Relaxed structures from a DFT study of the etch step (*O)2SiF2 + HBr(g) → (*O)SiBrF2 + *OH (HBr breaking the Si-O back bond; once the site has reacted with 1 HF) on α-cristobalite SiO2(101) with 4.9 single silanols per nm²

They can include metastable forms, forms that only their symmetry keeps from distorting, and reference structures, such as a clean host or a free molecule. Many lattices were held, and may come from another functional. Learned potentials proposed many of the starting structures, and made any amorphous part.

A slab (1 Br, 2 F, 17 H, 63 O and 32 Si atoms), relaxed in r2SCAN+rVV10 with the first 40 atoms held:
115
Lattice="12.8567 0 0 -2.0524 12.6918 0 0 0 22.5" pbc="T T F"
H 7.08 2.814 6
H 3.353 5.987 6
H -0.375 9.16 6
H 8.755 12.333 6
H 1.73 0.184 6.474
H 10.859 3.357 6.474
H 7.132 6.53 6.474
H 3.405 9.703 6.474
O 5.86 1.102 7.332
O 2.133 4.275 7.332
O 11.262 7.448 7.332
O 7.535 10.621 7.332
Si 6.589 2.542 7.355
Si 2.862 5.715 7.355
Si -0.866 8.888 7.355
Si 8.264 12.061 7.355
Si 2.254 0.295 7.843
O 9.267 0.518 7.774
Si 11.383 3.467 7.843
O 5.539 3.691 7.774
Si 7.656 6.64 7.843
O 1.812 6.864 7.774
Si 3.929 9.813 7.843
O 10.941 10.037 7.774
O 0 2.816 7.898
O 9.129 5.989 7.898
O 5.402 9.162 7.898
O 1.675 12.335 7.898
Si 5.232 0.017 8.345
O 2.383 1.84 8.29
Si 1.505 3.19 8.345
O 11.512 5.013 8.29
Si 10.634 6.363 8.345
O 7.785 8.186 8.29
Si 6.907 9.536 8.345
O 4.058 11.358 8.29
O 7.806 2.577 8.414
O 4.078 5.75 8.414
O 0.351 8.923 8.414
O 9.481 12.096 8.414
Si 9.105 1.72 8.848
Si 10.777 11.237 8.849
O 10.409 2.672 8.87
Si 5.379 4.892 8.853
O 6.679 5.85 8.862
Si 1.65 8.065 8.854
O 2.954 9.021 8.865
O -0.774 12.19 8.864
O 1.55 3.884 9.8
O 10.659 7.045 9.807
O 6.94 10.155 9.83
O 5.264 0.595 9.857
O 5.208 4.295 10.343
O 10.534 10.669 10.339
O 8.918 1.132 10.357
O 1.454 7.491 10.351
H 5.404 12.006 10.972
O 0.191 2.19 11.211
O 9.114 5.475 11.203
Si 9.959 6.854 11.242
Si 4.513 0.438 11.286
Si 0.901 3.644 11.251
O 5.428 8.571 11.341
Si 6.216 9.977 11.265
O 1.622 11.736 11.274
O 5.157 11.2 11.447
O 3.532 1.712 11.492
O -0.165 4.815 11.576
O 8.981 8.093 11.574
Si 9.516 1.477 11.829
Si 5.688 4.533 11.875
Si 1.919 7.705 11.89
Si 11.043 10.872 11.862
O -0.378 10.161 12.043
O 10.971 0.835 12.05
O 9.618 3.06 12.09
O 7.167 3.936 12.136
O 3.381 7.081 12.141
O 5.781 6.108 12.206
O -1.596 12.436 12.212
Si 12.526 1.146 12.337
Si 8.703 4.378 12.325
O 2.02 9.275 12.268
O 2.052 3.706 12.386
O 11.118 6.807 12.372
Si 4.924 7.463 12.422
O 7.373 10.05 12.396
Si 1.141 10.628 12.352
O 5.542 0.511 12.532
Si 3.352 2.786 12.699
Si -0.42 5.937 12.721
Si 8.697 9.184 12.745
H 4.067 12.435 12.652
O 4.645 3.748 12.83
O 0.851 6.93 12.834
O 8.519 0.761 12.887
O 9.966 10.185 12.854
O -0.117 1.811 13.808
O 8.968 5.001 13.805
O 1.299 11.33 13.814
O 5.087 8.025 13.928
H 0.791 1.773 14.147
O 2.982 2.018 14.088
H 9.887 4.979 14.114
O -0.797 5.205 14.129
O 8.348 8.429 14.142
H 5.981 8.22 14.238
H 3.49 1.22 14.283
H -0.373 4.36 14.32
H 8.738 7.562 14.3
Si 8.444 0.226 14.391
F 5.255 11.83 14.468
H 1.386 10.753 14.577
F 7.738 12.221 14.81
Br 8.001 1.834 15.779

A slab (1 Br, 2 F, 17 H, 63 O and 32 Si atoms), relaxed in r2SCAN+rVV10 with the first 40 atoms held:
115
Lattice="12.8567 0 0 -2.0524 12.6918 0 0 0 22.5" pbc="T T F"
H 7.08 2.814 6
H 3.353 5.987 6
H -0.375 9.16 6
H 8.755 12.333 6
H 1.73 0.184 6.474
H 10.859 3.357 6.474
H 7.132 6.53 6.474
H 3.405 9.703 6.474
O 5.86 1.102 7.332
O 2.133 4.275 7.332
O 11.262 7.448 7.332
O 7.535 10.621 7.332
Si 6.589 2.542 7.355
Si 2.862 5.715 7.355
Si -0.866 8.888 7.355
Si 8.264 12.061 7.355
Si 2.254 0.294 7.843
O 9.266 0.518 7.774
Si 11.383 3.467 7.843
O 5.539 3.691 7.774
Si 7.656 6.64 7.843
O 1.812 6.864 7.774
Si 3.929 9.813 7.843
O 10.942 10.037 7.774
O 0 2.816 7.898
O 9.129 5.989 7.898
O 5.402 9.162 7.898
O 1.675 12.335 7.898
Si 5.232 0.017 8.345
O 2.383 1.84 8.29
Si 1.505 3.19 8.345
O 11.512 5.013 8.29
Si 10.634 6.363 8.345
O 7.785 8.186 8.29
Si 6.907 9.536 8.345
O 4.058 11.358 8.29
O 7.806 2.577 8.414
O 4.078 5.75 8.414
O 0.351 8.923 8.414
O 9.48 12.096 8.414
Si 9.106 1.72 8.85
Si 10.776 11.237 8.85
O 10.409 2.672 8.87
Si 5.379 4.892 8.853
O 6.679 5.85 8.863
Si 1.651 8.065 8.854
O 2.954 9.022 8.866
O -0.775 12.19 8.865
O 1.548 3.878 9.804
O 10.663 7.05 9.804
O 6.943 10.155 9.83
O 5.262 0.599 9.855
O 5.207 4.296 10.343
O 10.531 10.668 10.338
O 8.922 1.132 10.359
O 1.456 7.494 10.353
H 5.425 12.02 10.96
O 0.167 2.203 11.222
O 9.106 5.492 11.198
Si 9.96 6.866 11.239
Si 4.51 0.437 11.283
Si 0.895 3.648 11.255
O 5.421 8.587 11.346
Si 6.218 9.987 11.266
O 1.605 11.744 11.263
O 5.167 11.218 11.437
O 3.542 1.719 11.501
O -0.158 4.832 11.576
O 8.985 8.108 11.566
Si 9.506 1.491 11.835
Si 5.687 4.543 11.874
Si 1.918 7.717 11.891
Si 11.037 10.879 11.861
O -0.385 10.168 12.045
O 10.953 0.84 12.079
O 9.621 3.078 12.071
O 7.167 3.948 12.135
O 5.777 6.119 12.197
O 3.379 7.093 12.15
O -1.607 12.445 12.202
Si 12.512 1.153 12.349
Si 8.703 4.392 12.319
O 2.019 9.289 12.26
Si 1.134 10.637 12.347
O 2.049 3.703 12.389
O 11.116 6.817 12.371
Si 4.924 7.474 12.425
O 7.373 10.057 12.399
O 5.547 0.477 12.525
H 4.069 12.39 12.597
Si 3.355 2.794 12.705
Si -0.419 5.952 12.721
Si 8.697 9.19 12.743
O 4.644 3.76 12.832
O 0.848 6.949 12.837
O 8.484 0.811 12.887
O 9.962 10.195 12.858
O -0.115 1.803 13.822
O 8.974 5.007 13.801
O 1.293 11.339 13.809
O 5.093 8.027 13.934
O 2.993 2.026 14.096
H 9.896 4.99 14.104
O -0.801 5.223 14.13
O 8.347 8.431 14.138
H 0.796 1.767 14.153
H 5.988 8.227 14.239
H 3.504 1.23 14.293
H -0.355 4.396 14.345
H 8.742 7.567 14.299
Si 8.233 0.43 14.418
F 5.24 11.86 14.47
H 1.415 10.762 14.567
F 9.587 0.029 15.112
Br 7.316 2.061 15.513
